Relaxed point defects in SiO2 (Cm)

Each is one defect in a periodic cell, named by the atoms that it adds and removes. Nearby atoms may have rearranged, and its site needn't be the most stable one. Unless it was free, the lattice is the bulk crystal's, which may come from another functional.

N in place of one O atom (NO47Si24, charge -1), loosely relaxed in r2SCAN:
72
Lattice="-10.4366 0 0.0175 -2.833 7.5412 -8.5922 -2.833 -7.5412 -8.5922" pbc="T T T"
O -9.212 -0.002 -17.128
Si -5.508 -1.519 -14.012
Si -5.502 1.557 -14.011
Si -8.616 -1.53 -13.841
O -5.05 0.015 -13.818
Si -8.622 1.545 -13.839
O -9.05 0.003 -13.603
O -7.039 -1.705 -13.525
O -7.041 1.715 -13.541
O -4.565 -2.464 -13.13
O -4.547 2.487 -13.135
O -9.461 -2.462 -12.853
O -9.46 2.456 -12.838
Si -9.692 -3.869 -12.087
Si -4.466 -3.691 -12.083
Si -4.466 3.73 -12.093
Si -9.649 3.877 -12.074
O -5.828 -3.789 -11.24
O -11.041 -3.735 -11.234
O -10.985 3.745 -11.199
O -5.788 3.702 -11.182
O -8.434 -4.183 -11.136
O -13.66 -3.383 -11.098
O -13.62 3.464 -11.141
O -8.401 4.118 -11.084
Si -7.112 -3.864 -10.279
Si -12.313 -3.647 -10.264
Si -12.289 3.703 -10.286
Si -7.072 3.826 -10.246
O -12.428 -5.055 -9.476
O -7.271 -2.461 -9.513
O -12.392 5.096 -9.465
O -7.201 2.435 -9.443
O -6.924 -5.072 -9.221
O -12.148 -2.432 -9.235
O -12.165 2.49 -9.218
O -6.896 5.05 -9.202
O -4.426 -5.785 -8.825
O -9.666 1.785 -8.843
O -4.407 5.806 -8.828
O -9.671 -1.794 -8.69
O -7.727 -0.02 -8.75
Si -2.85 -5.982 -8.512
O -11.597 0.015 -8.532
Si -8.108 1.522 -8.486
Si -2.832 6.015 -8.517
Si -8.085 -1.57 -8.437
Si -5.957 -5.995 -8.342
Si -11.218 -1.54 -8.267
Si -11.19 1.563 -8.338
Si -5.938 5.996 -8.344
O -2.545 -5.583 -6.979
O -7.641 -1.975 -6.958
O -7.829 1.934 -6.955
O -2.544 5.617 -6.976
O -6.094 -5.595 -6.784
O -11.505 -1.952 -6.753
O -11.307 1.981 -6.78
O -6.069 5.595 -6.783
Si -7.946 -1.577 -5.376
Si -7.924 1.471 -5.403
Si -11.035 1.497 -5.25
Si -11.033 -1.551 -5.216
O -7.386 -0.022 -5.235
O -11.561 0.006 -5.031
N -9.47 -1.797 -4.88
O -9.458 1.653 -4.912
O -6.991 2.478 -4.554
O -6.852 -2.465 -4.535
O -1.608 -2.413 -4.269
O -1.42 2.474 -4.281
O -10.038 0.02 -0.15

N in place of one O atom (NO47Si24, charge +1, atomic moments summing to 1.4 μB), loosely relaxed in r2SCAN:
72
Lattice="-10.4366 0 0.0175 -2.833 7.5412 -8.5922 -2.833 -7.5412 -8.5922" pbc="T T T"
O -9.21 0.001 -17.097
Si -5.522 -1.56 -14.002
Si -5.547 1.497 -14.049
Si -8.628 1.526 -13.854
Si -8.629 -1.546 -13.831
O -5.064 -0.016 -13.823
O -9.053 -0.004 -13.617
O -7.052 -1.724 -13.518
O -7.053 1.72 -13.516
O -4.586 2.47 -13.168
O -4.565 -2.498 -13.138
O -9.485 -2.448 -12.833
O -9.476 2.447 -12.849
Si -4.602 3.714 -12.187
Si -9.693 -3.846 -12.059
Si -4.479 -3.696 -12.059
Si -9.638 3.852 -12.101
O -5.846 -3.804 -11.242
O -11.064 -3.74 -11.242
O -11.001 3.745 -11.223
O -5.831 3.798 -11.204
O -8.458 -4.14 -11.084
O -13.675 -3.387 -11.076
N -13.629 3.455 -11.122
O -8.424 4.15 -11.104
Si -7.11 -3.87 -10.264
Si -12.324 -3.673 -10.264
Si -12.159 3.693 -10.155
Si -7.12 3.868 -10.221
O -12.426 -5.085 -9.487
O -7.201 -2.461 -9.481
O -7.209 2.454 -9.472
O -12.445 5.1 -9.477
O -6.947 -5.074 -9.206
O -12.151 -2.478 -9.194
O -12.138 2.456 -9.165
O -6.945 5.078 -9.191
O -4.443 -5.779 -8.85
O -9.648 -1.751 -8.822
O -9.649 1.753 -8.817
O -4.446 5.76 -8.838
O -7.669 -0.004 -8.745
Si -2.875 -5.99 -8.535
Si -8.073 -1.548 -8.505
O -11.606 -0.012 -8.486
Si -8.074 1.528 -8.483
Si -2.892 6.02 -8.486
Si -5.966 -5.987 -8.341
Si -11.173 -1.564 -8.329
Si -11.152 1.512 -8.28
Si -5.969 5.999 -8.315
O -2.577 -5.601 -6.992
O -7.786 -1.95 -6.967
O -7.784 1.948 -6.957
O -2.566 5.584 -6.976
O -6.076 -5.569 -6.783
O -11.294 -1.98 -6.766
O -6.081 5.565 -6.77
O -11.29 1.969 -6.747
Si -7.895 -1.531 -5.418
Si -7.895 1.545 -5.396
Si -10.977 -1.514 -5.263
O -7.455 0.001 -5.211
Si -10.995 1.551 -5.212
O -11.416 0.004 -5.004
O -9.423 -1.747 -4.902
O -9.424 1.727 -4.898
O -6.938 -2.478 -4.544
O -6.938 2.488 -4.533
O -1.417 -2.431 -4.261
O -1.426 2.446 -4.237
O -10.081 0.001 -0.156

N in place of one O atom (NO47Si24, atomic moments summing to 0.7 μB), relaxed in r2SCAN:
72
Lattice="-10.4366 0 0.0175 -2.833 7.5412 -8.5922 -2.833 -7.5412 -8.5922" pbc="T T T"
O -9.211 0.003 -17.091
Si -5.517 -1.518 -13.997
Si -5.52 1.555 -14.004
Si -8.629 -1.528 -13.824
O -5.067 0.019 -13.794
Si -8.635 1.548 -13.831
O -9.056 0.009 -13.594
O -7.051 -1.708 -13.524
O -7.057 1.736 -13.532
O -4.574 -2.466 -13.116
O -4.576 2.511 -13.133
O -9.47 -2.444 -12.815
O -9.48 2.458 -12.822
Si -9.705 -3.855 -12.072
Si -4.487 -3.696 -12.079
Si -4.494 3.716 -12.065
Si -9.68 3.86 -12.049
O -11.092 -3.766 -11.278
O -5.868 -3.846 -11.281
O -11.076 3.797 -11.267
O -5.857 3.799 -11.232
O -8.484 -4.176 -11.08
O -13.704 -3.401 -11.062
O -13.681 3.43 -11.082
O -8.473 4.115 -11.026
Si -7.121 -3.893 -10.284
Si -12.335 -3.675 -10.273
Si -12.323 3.694 -10.268
Si -7.103 3.862 -10.235
O -12.433 -5.07 -9.468
O -7.221 -2.466 -9.535
O -7.169 2.448 -9.461
O -12.429 5.088 -9.46
O -12.12 -2.449 -9.255
O -6.938 -5.075 -9.205
O -12.121 2.474 -9.233
O -6.929 5.071 -9.185
O -4.438 -5.768 -8.802
O -7.695 -0.016 -8.798
O -9.625 1.788 -8.812
O -4.432 5.781 -8.793
O -9.629 -1.813 -8.675
Si -2.864 -5.989 -8.5
Si -8.04 -1.561 -8.501
O -11.551 0.003 -8.547
Si -8.059 1.526 -8.505
Si -2.859 6.009 -8.493
Si -5.967 -5.988 -8.317
Si -11.186 -1.552 -8.321
Si -11.156 1.555 -8.346
Si -5.962 5.996 -8.309
O -2.544 -5.589 -6.97
O -7.578 -1.944 -6.997
O -7.737 1.886 -6.968
O -2.537 5.617 -6.961
O -6.116 -5.565 -6.765
O -11.478 -1.962 -6.783
O -11.316 1.948 -6.787
O -6.11 5.579 -6.755
Si -7.8 -1.556 -5.442
Si -7.884 1.512 -5.408
Si -11.093 -1.544 -5.268
Si -11.005 1.532 -5.257
O -7.407 -0.012 -5.162
N -9.436 -1.857 -5.113
O -11.455 0.005 -4.989
O -9.425 1.689 -4.952
O -6.948 2.493 -4.558
O -6.852 -2.464 -4.516
O -11.837 2.47 -4.266
O -1.5 -2.41 -4.23
O -10.073 0.01 -0.152

Sb in place of one Si atom (O48SbSi23, charge +1), loosely relaxed in r2SCAN:
72
Lattice="-10.4366 0 0.0175 -2.833 7.5412 -8.5922 -2.833 -7.5412 -8.5922" pbc="T T T"
O -9.216 -0.004 -17.129
Si -5.541 -1.659 -14.051
Sb -5.494 1.554 -13.988
Si -8.644 -1.541 -13.919
O -4.821 -0.174 -13.85
Si -8.77 1.507 -13.854
O -9.183 -0.031 -13.703
O -7.06 -1.525 -13.548
O -7.211 1.716 -13.28
O -4.67 -2.66 -13.195
O -14.707 2.504 -12.993
O -9.422 -2.502 -12.925
O -9.661 2.429 -12.917
Si -9.698 -3.846 -12.079
Si -9.737 3.821 -12.084
Si -4.506 -3.769 -12.031
Si -4.419 3.777 -11.95
O -11.092 -3.636 -11.318
O -5.868 3.716 -11.298
O -5.871 -3.866 -11.207
O -11.081 3.749 -11.228
O -13.716 -3.305 -11.086
O -8.458 4.007 -11.138
O -8.501 -4.117 -11.049
O -13.691 3.515 -10.891
Si -12.337 -3.6 -10.318
Si -7.119 3.819 -10.283
Si -7.146 -3.87 -10.235
Si -12.271 3.727 -10.168
O -12.438 -5.071 -9.623
O -7.213 -2.45 -9.482
O -7.188 2.45 -9.448
O -12.319 5.173 -9.444
O -6.914 5.079 -9.298
O -6.996 -5.068 -9.159
O -12.14 -2.458 -9.203
O -12.104 2.518 -9.128
O -4.463 -5.771 -8.952
O -4.412 5.828 -8.964
O -9.651 -1.742 -8.758
Si -2.893 -5.941 -8.654
O -7.66 -0.003 -8.733
O -9.631 1.757 -8.741
O -12.905 -7.488 -8.615
Si -8.069 -1.54 -8.479
Si -8.054 1.533 -8.454
Si -2.865 6.025 -8.536
Si -5.967 -6 -8.379
O -11.597 0.016 -8.434
Si -5.936 5.991 -8.418
Si -11.187 -1.542 -8.293
Si -11.162 1.563 -8.25
O -2.581 -5.325 -7.136
O -7.726 -1.97 -6.962
O -2.66 5.53 -7.016
O -7.72 1.937 -6.931
O -6.002 5.55 -6.862
O -5.942 -5.598 -6.805
O -11.36 -2.02 -6.752
O -11.321 2.004 -6.702
Si -7.888 -1.557 -5.412
Si -7.878 1.512 -5.382
Si -11.002 -1.557 -5.247
O -7.442 -0.027 -5.194
Si -10.987 1.517 -5.198
O -9.428 -1.769 -4.955
O -11.413 -0.024 -5.026
O -9.412 1.699 -4.909
O -6.94 -2.495 -4.524
O -6.935 2.442 -4.487
O -1.421 -2.428 -4.214
O -1.381 2.357 -4.134

Sb in place of one Si atom (O48SbSi23, atomic moments summing to 0.7 μB), loosely relaxed in r2SCAN:
72
Lattice="-10.4366 0 0.0175 -2.833 7.5412 -8.5922 -2.833 -7.5412 -8.5922" pbc="T T T"
Si -5.45 -1.726 -14.115
Sb -5.628 1.305 -14.114
Si -8.593 -1.57 -13.939
O -7.001 -1.63 -13.664
Si -8.749 1.477 -13.705
O -4.677 -0.365 -13.648
O -9.119 -0.088 -13.571
O -4.728 -2.967 -13.423
O -7.261 1.804 -13.102
O -9.308 -2.637 -13
O -4.478 2.309 -13.002
O -9.761 2.343 -12.812
Si -9.634 -3.895 -12.055
Si -4.486 -3.83 -12.087
Si -9.743 3.782 -12.069
Si -4.441 3.589 -12.017
O -11.012 -3.557 -11.311
O -13.652 -3.217 -11.286
O -5.8 -3.812 -11.168
O -5.802 3.757 -11.191
O -8.423 4.031 -11.191
O -11.039 3.783 -11.141
O -8.431 -4.163 -11.021
O -13.649 3.348 -10.993
Si -12.333 -3.518 -10.407
Si -7.109 3.889 -10.278
Si -7.09 -3.797 -10.213
Si -12.318 3.736 -10.188
O -12.495 -4.98 -9.739
O -7.242 -2.314 -9.593
O -12.463 5.231 -9.602
O -12.179 -2.354 -9.299
O -7.234 2.575 -9.349
O -6.963 5.204 -9.34
O -6.91 -4.871 -9.021
O -12.127 2.653 -9.005
O -4.459 5.941 -8.948
O -4.418 -5.653 -8.783
O -9.678 -1.675 -8.808
O -7.717 0.09 -8.7
O -6.408 -7.412 -8.575
Si -13.251 -5.837 -8.617
O -9.664 1.871 -8.612
Si -2.888 6.133 -8.621
Si -8.096 -1.466 -8.53
O -11.618 0.095 -8.492
Si -11.222 -1.47 -8.357
Si -8.082 1.627 -8.377
Si -5.988 6.113 -8.442
Si -5.933 -5.897 -8.266
Si -11.205 1.631 -8.178
O -12.711 -5.288 -7.174
O -2.565 5.647 -7.12
O -7.723 -1.973 -7.04
O -6.084 5.647 -6.895
O -11.403 -1.964 -6.828
O -7.712 1.956 -6.84
O -5.983 -5.633 -6.672
O -11.394 1.914 -6.595
Si -7.902 -1.637 -5.47
Si -11.025 -1.668 -5.284
Si -7.89 1.445 -5.316
O -7.469 -0.106 -5.202
Si -11.013 1.399 -5.108
O -9.442 -1.876 -5.047
O -11.418 -0.146 -4.938
O -9.431 1.613 -4.86
O -6.968 -2.598 -4.594
O -6.951 2.315 -4.357
O -11.841 -2.624 -4.299
O -1.373 2.202 -3.985
O -10.065 0.136 -0.201

Sb in place of one Si atom (O48SbSi23, charge -1), loosely relaxed in r2SCAN:
72
Lattice="-10.4366 0 0.0175 -2.833 7.5412 -8.5922 -2.833 -7.5412 -8.5922" pbc="T T T"
O -7.61 0.975 -14.435
Si -9.136 1.264 -14.08
Si -8.922 -1.597 -13.945
Si -5.792 -1.37 -13.89
Sb -5.874 1.929 -13.708
O -9.685 -0.198 -13.605
O -7.357 -1.691 -13.526
O -5.3 0.068 -13.397
O -4.865 -2.493 -13.174
O -9.755 -2.701 -13.118
O -14.425 2.446 -13.011
O -9.533 2.344 -12.92
Si -9.695 -3.912 -12.068
Si -4.425 -3.584 -12.096
Si -9.485 3.736 -12.089
Si -4.095 3.674 -12.028
O -8.022 3.878 -11.424
O -8.296 -3.878 -11.289
O -13.509 -3.12 -11.315
O -10.955 -3.829 -11.067
O -5.626 -3.802 -11.053
O -13.213 3.751 -11.094
O -5.399 3.599 -11.046
O -10.592 3.87 -10.915
Si -7.038 -3.828 -10.297
Si -12.346 -3.576 -10.282
Si -6.832 3.733 -10.347
Si -11.989 3.906 -10.093
O -12.801 -4.927 -9.545
O -7.103 -5.148 -9.387
O -7.139 -2.465 -9.434
O -7.083 2.408 -9.439
O -6.873 5.036 -9.395
O -12.121 -2.394 -9.194
O -12.209 5.277 -9.244
O -11.962 2.641 -9.084
O -4.386 5.646 -8.852
O -9.6 -1.751 -8.775
O -7.61 -0.024 -8.626
O -11.49 0.082 -8.632
O -9.503 1.816 -8.576
O -4.673 -5.535 -8.478
Si -5.932 5.964 -8.479
Si -2.89 6.149 -8.463
Si -6.216 -6.019 -8.356
Si -3.071 -5.842 -8.424
Si -8.025 -1.575 -8.446
Si -7.92 1.544 -8.383
Si -11.135 -1.47 -8.334
Si -11.075 1.598 -8.257
O -2.431 -5.52 -6.993
O -6.938 -5.788 -6.915
O -7.728 -2.063 -6.938
O -7.492 1.937 -6.869
O -6.229 5.617 -6.932
O -2.696 5.944 -6.883
O -11.309 -1.769 -6.754
O -11.359 1.859 -6.693
Si -7.869 -1.656 -5.383
Si -7.8 1.452 -5.351
Si -10.977 -1.523 -5.186
O -7.443 -0.111 -5.212
Si -10.947 1.542 -5.168
O -9.352 1.739 -5.002
O -9.406 -1.822 -4.916
O -11.317 0.014 -4.812
O -6.881 -2.569 -4.519
O -6.893 2.237 -4.296
O -1.42 -2.451 -4.247
O -11.744 2.527 -4.196
O -10.37 0.162 -0.267
O -3.462 -0.037 -0.188

Ga in place of one Si atom (GaO48Si23, charge -1), loosely relaxed in r2SCAN:
72
Lattice="-10.4366 0 0.0175 -2.833 7.5412 -8.5922 -2.833 -7.5412 -8.5922" pbc="T T T"
Si -5.531 -1.556 -14.025
Ga -5.462 1.603 -14.012
Si -8.619 -1.521 -13.889
O -4.931 -0.114 -13.819
Si -8.647 1.553 -13.842
O -9.096 -0.003 -13.675
O -7.068 -1.702 -13.498
O -7.158 1.818 -13.37
O -4.651 -2.65 -13.236
O -14.716 2.571 -13.067
O -9.492 -2.456 -12.916
O -9.661 2.427 -12.924
Si -9.698 -3.816 -12.091
Si -4.484 -3.718 -12.064
Si -9.722 3.795 -12.082
Si -4.408 3.718 -12.014
O -11.068 -3.666 -11.278
O -5.831 -3.841 -11.199
O -11.056 3.759 -11.197
O -5.825 3.771 -11.248
O -8.464 -4.11 -11.107
O -13.682 -3.266 -11.12
O -8.448 4.02 -11.131
O -13.689 3.523 -10.891
Si -7.122 -3.889 -10.255
Si -12.345 -3.647 -10.305
Si -7.095 3.819 -10.294
Si -12.286 3.724 -10.173
O -12.503 -5.12 -9.684
O -7.222 -2.483 -9.466
O -7.191 2.432 -9.463
O -12.32 5.139 -9.398
O -7.006 -5.106 -9.208
O -12.135 -2.504 -9.178
O -6.953 5.045 -9.245
O -12.105 2.484 -9.149
O -4.488 -5.778 -8.953
O -4.435 5.765 -8.939
O -9.634 1.715 -8.758
O -9.654 -1.761 -8.737
O -7.656 -0.026 -8.739
Si -2.904 -5.943 -8.581
O -6.392 7.516 -8.564
Si -8.071 -1.561 -8.471
Si -8.054 1.515 -8.481
Si -2.883 6.024 -8.517
Si -5.974 -6.015 -8.365
O -11.608 -0.014 -8.438
Si -5.948 5.972 -8.396
Si -11.196 -1.576 -8.269
Si -11.169 1.538 -8.269
O -2.578 -5.379 -7.144
O -7.727 1.918 -6.951
O -2.69 5.552 -6.996
O -7.72 -1.955 -6.946
O -6.067 -5.601 -6.814
O -6.04 5.563 -6.833
O -11.357 -2.007 -6.721
O -11.307 1.993 -6.722
Si -7.884 -1.55 -5.391
Si -7.877 1.521 -5.394
Si -11.014 -1.552 -5.204
O -7.423 -0.013 -5.187
Si -10.988 1.531 -5.205
O -11.418 -0.003 -5.034
O -9.425 -1.723 -4.946
O -9.408 1.709 -4.922
O -6.944 -2.482 -4.498
O -6.941 2.474 -4.517
O -1.4 -2.361 -4.126
O -1.369 2.384 -4.147
O -10.118 0.03 -0.14

Ga in place of one Si atom (GaO48Si23, charge +1, atomic moments summing to 1.7 μB), loosely relaxed in r2SCAN:
72
Lattice="-10.4366 0 0.0175 -2.833 7.5412 -8.5922 -2.833 -7.5412 -8.5922" pbc="T T T"
Si -5.504 -1.636 -14.037
Ga -5.429 1.528 -13.964
Si -8.637 -1.569 -13.92
Si -8.691 1.53 -13.852
O -4.927 -0.181 -13.677
O -7.061 -1.775 -13.634
O -9.017 -0.031 -13.637
O -7.154 1.859 -13.495
O -4.652 -2.763 -13.303
O -14.693 2.562 -13.068
O -9.482 -2.486 -12.935
O -9.644 2.378 -12.886
Si -9.729 -3.828 -12.083
Si -4.514 -3.771 -12.057
Si -9.742 3.777 -12.084
Si -4.43 3.721 -11.984
O -11.122 -3.632 -11.323
O -5.865 3.716 -11.283
O -5.886 -3.842 -11.24
O -11.091 3.709 -11.228
O -8.523 -4.086 -11.062
O -13.742 -3.263 -11.11
O -8.475 4.009 -11.134
O -13.718 3.477 -10.879
Si -7.156 -3.859 -10.266
Si -12.373 -3.579 -10.331
Si -7.124 3.824 -10.298
Si -12.291 3.693 -10.18
O -12.491 -5.039 -9.643
O -7.219 -2.447 -9.491
O -12.344 5.144 -9.471
O -7.206 2.466 -9.436
O -6.942 5.092 -9.315
O -7.015 -5.07 -9.206
O -12.163 -2.432 -9.22
O -12.121 2.508 -9.111
O -4.423 5.724 -8.868
O -4.478 -5.661 -8.841
O -7.735 0.002 -8.799
O -9.661 -1.797 -8.71
Si -2.892 -5.932 -8.636
O -9.641 1.816 -8.644
Si -2.864 6.046 -8.584
Si -8.078 -1.542 -8.493
Si -8.058 1.542 -8.452
Si -6.002 -5.979 -8.378
O -11.558 0.015 -8.435
Si -5.963 5.983 -8.422
Si -11.206 -1.556 -8.286
Si -11.183 1.572 -8.219
O -2.503 -5.562 -7.125
O -7.677 -1.9 -6.972
O -2.521 5.733 -7.043
O -7.646 1.857 -6.925
O -6.132 5.596 -6.864
O -6.132 -5.626 -6.807
O -11.418 -2.013 -6.745
O -11.403 1.983 -6.669
Si -7.887 -1.579 -5.406
Si -7.87 1.496 -5.368
Si -11.015 -1.586 -5.24
Si -11.003 1.507 -5.177
O -7.477 -0.047 -5.114
O -9.436 -1.821 -5.01
O -11.378 -0.043 -5.005
O -9.418 1.725 -4.97
O -6.96 -2.545 -4.538
O -6.949 2.442 -4.477
O -1.413 -2.418 -4.17
O -1.366 2.31 -4.069
O -10.169 0.053 -0.303
O -3.486 0.003 -0.031

Ga in place of one Si atom (GaO48Si23, atomic moments summing to 0.9 μB), loosely relaxed in r2SCAN:
72
Lattice="-10.4366 0 0.0175 -2.833 7.5412 -8.5922 -2.833 -7.5412 -8.5922" pbc="T T T"
Si -5.51 -1.621 -14.044
Ga -5.426 1.534 -13.97
Si -8.637 -1.57 -13.931
Si -8.679 1.529 -13.854
O -7.068 -1.788 -13.635
O -4.953 -0.179 -13.646
O -9.028 -0.035 -13.648
O -7.153 1.84 -13.48
O -4.66 -2.762 -13.315
O -14.694 2.551 -13.071
O -9.488 -2.492 -12.95
O -9.65 2.373 -12.893
Si -9.729 -3.827 -12.085
Si -4.509 -3.761 -12.066
Si -9.742 3.767 -12.087
Si -4.421 3.706 -12
O -11.117 -3.622 -11.317
O -5.855 3.713 -11.28
O -5.88 -3.828 -11.239
O -11.085 3.705 -11.22
O -8.516 -4.077 -11.068
O -13.735 -3.245 -11.121
O -8.47 4.002 -11.139
O -13.715 3.482 -10.878
Si -7.15 -3.853 -10.263
Si -12.375 -3.577 -10.327
Si -7.116 3.818 -10.305
Si -12.295 3.696 -10.18
O -12.501 -5.04 -9.657
O -7.22 -2.445 -9.482
O -12.331 5.144 -9.464
O -7.204 2.469 -9.427
O -6.942 5.094 -9.325
O -7.009 -5.072 -9.214
O -12.163 -2.427 -9.217
O -12.119 2.508 -9.11
O -4.478 -5.666 -8.854
O -4.422 5.725 -8.882
O -7.733 0.003 -8.793
O -9.663 -1.802 -8.709
Si -2.89 -5.937 -8.635
O -9.639 1.823 -8.643
Si -2.862 6.048 -8.587
Si -8.082 -1.538 -8.482
Si -5.993 -5.979 -8.376
O -11.558 0.017 -8.43
Si -8.059 1.541 -8.443
Si -5.958 5.985 -8.432
Si -11.204 -1.554 -8.274
Si -11.179 1.574 -8.214
O -2.485 -5.574 -7.135
O -7.677 -1.908 -6.966
O -2.536 5.729 -7.047
O -7.643 1.863 -6.918
O -6.134 5.591 -6.874
O -6.141 -5.628 -6.809
O -11.423 -2.013 -6.737
O -11.404 1.992 -6.667
Si -7.894 -1.578 -5.402
Si -7.874 1.489 -5.366
Si -11.023 -1.587 -5.228
Si -11.001 1.506 -5.179
O -7.472 -0.05 -5.105
O -9.44 -1.816 -5.001
O -11.387 -0.039 -5.003
O -9.418 1.725 -4.961
O -6.964 -2.546 -4.533
O -6.952 2.434 -4.465
O -1.415 -2.405 -4.148
O -1.363 2.317 -4.069
O -10.167 0.05 -0.327
O -3.491 0.004 -0.036

V in place of one Si atom (O48Si23V, charge +1), loosely relaxed in r2SCAN:
72
Lattice="-10.4366 0 0.0175 -2.833 7.5412 -8.5922 -2.833 -7.5412 -8.5922" pbc="T T T"
O -9.209 -0.006 -17.102
Si -5.538 -1.647 -14.02
V -5.477 1.555 -13.998
Si -8.642 -1.551 -13.852
Si -8.737 1.529 -13.858
O -5.006 -0.08 -13.811
O -9.082 -0.011 -13.625
O -7.059 -1.691 -13.516
O -7.105 1.71 -13.506
O -4.577 -2.553 -13.148
O -4.461 2.561 -13.072
O -9.481 -2.455 -12.851
O -9.526 2.453 -12.845
Si -9.693 -3.854 -12.074
Si -9.705 3.863 -12.062
Si -4.477 -3.737 -12.048
Si -4.446 3.808 -11.969
O -11.062 -3.714 -11.259
O -5.845 -3.823 -11.231
O -11.061 3.742 -11.228
O -5.853 3.807 -11.237
O -8.459 -4.142 -11.095
O -13.68 -3.378 -11.075
O -8.451 4.127 -11.104
O -13.669 3.445 -10.997
Si -7.12 -3.869 -10.263
Si -12.316 -3.644 -10.279
Si -12.287 3.679 -10.21
Si -7.125 3.862 -10.249
O -12.42 -5.089 -9.542
O -7.208 -2.465 -9.483
O -7.208 2.45 -9.487
O -12.38 5.1 -9.453
O -6.963 -5.082 -9.21
O -12.146 -2.481 -9.183
O -12.137 2.466 -9.174
O -6.943 5.074 -9.209
O -4.452 -5.771 -8.856
O -4.432 5.778 -8.86
O -9.65 -1.764 -8.805
O -7.67 -0.007 -8.753
O -9.646 1.75 -8.814
Si -2.882 -6.006 -8.632
Si -8.075 -1.545 -8.497
O -11.595 -0.005 -8.464
Si -8.074 1.531 -8.494
Si -2.866 5.989 -8.524
Si -5.982 -5.997 -8.356
Si -11.174 -1.555 -8.304
Si -11.165 1.541 -8.296
Si -5.958 5.986 -8.345
O -2.551 -5.557 -7.059
O -7.766 -1.957 -6.967
O -7.767 1.947 -6.967
O -2.578 5.579 -6.988
O -6.082 -5.569 -6.793
O -11.312 -2.002 -6.753
O -11.293 1.996 -6.752
O -6.064 5.566 -6.79
Si -7.895 -1.535 -5.416
Si -7.892 1.536 -5.411
Si -10.99 -1.526 -5.245
O -7.445 -0.002 -5.216
Si -10.989 1.543 -5.234
O -11.416 0.005 -5.031
O -9.424 -1.735 -4.919
O -9.418 1.73 -4.911
O -6.946 -2.485 -4.538
O -6.938 2.482 -4.541
O -1.418 -2.396 -4.219
O -1.414 2.413 -4.219
O -10.07 -0.003 -0.146

V in place of one Si atom (O48Si23V, charge -1, atomic moments summing to 1.9 μB), loosely relaxed in r2SCAN:
72
Lattice="-10.4366 0 0.0175 -2.833 7.5412 -8.5922 -2.833 -7.5412 -8.5922" pbc="T T T"
Si -5.561 -1.586 -14.043
Si -8.646 -1.53 -13.958
V -5.404 1.599 -14.033
Si -8.698 1.536 -13.92
O -9.154 -0.019 -13.759
O -4.916 -0.181 -13.736
O -7.105 -1.719 -13.528
O -7.203 1.764 -13.463
O -4.701 -2.742 -13.323
O -14.609 2.643 -13.095
O -9.553 -2.465 -13.018
O -9.691 2.423 -12.988
Si -9.722 -3.776 -12.112
Si -4.487 -3.7 -12.066
Si -9.737 3.747 -12.08
Si -4.373 3.72 -11.978
O -11.078 -3.592 -11.284
O -5.824 3.677 -11.276
O -5.825 -3.794 -11.187
O -13.691 -3.155 -11.158
O -11.062 3.674 -11.181
O -8.468 -3.993 -11.14
O -8.452 3.924 -11.136
O -13.694 3.483 -10.827
Si -7.132 -3.86 -10.267
Si -12.369 -3.576 -10.331
Si -7.088 3.755 -10.311
Si -12.276 3.692 -10.138
O -12.56 -5.065 -9.765
O -7.22 -2.496 -9.41
O -7.177 2.391 -9.443
O -12.302 5.129 -9.404
O -7.053 -5.138 -9.291
O -6.933 5.011 -9.304
O -12.147 -2.478 -9.16
O -12.102 2.475 -9.091
O -4.534 -5.801 -9.034
O -4.429 5.789 -9.019
Si -2.942 -5.94 -8.692
O -7.698 -0.048 -8.696
O -9.625 1.745 -8.676
O -9.659 -1.821 -8.623
Si -2.883 6.056 -8.583
O -6.428 7.493 -8.632
Si -5.943 5.962 -8.467
Si -6.018 -6.035 -8.438
Si -8.072 -1.589 -8.407
O -11.57 -0.017 -8.386
Si -8.044 1.504 -8.436
Si -11.211 -1.589 -8.208
Si -11.162 1.54 -8.205
O -2.619 -5.418 -7.24
O -2.725 5.645 -7.042
O -6.126 -5.61 -6.89
O -7.663 -1.973 -6.895
O -7.67 1.904 -6.916
O -6.013 5.55 -6.907
O -11.437 -2.013 -6.663
O -11.343 1.996 -6.664
Si -7.879 -1.556 -5.351
Si -7.861 1.507 -5.363
Si -11.034 -1.548 -5.16
Si -10.988 1.527 -5.157
O -7.412 -0.025 -5.14
O -9.436 -1.72 -4.965
O -11.434 0 -4.978
O -9.401 1.688 -4.925
O -6.95 2.458 -4.461
O -6.968 -2.48 -4.423
O -1.376 -2.334 -4.031
O -11.764 2.376 -4.049
O -10.11 0.047 -0.287
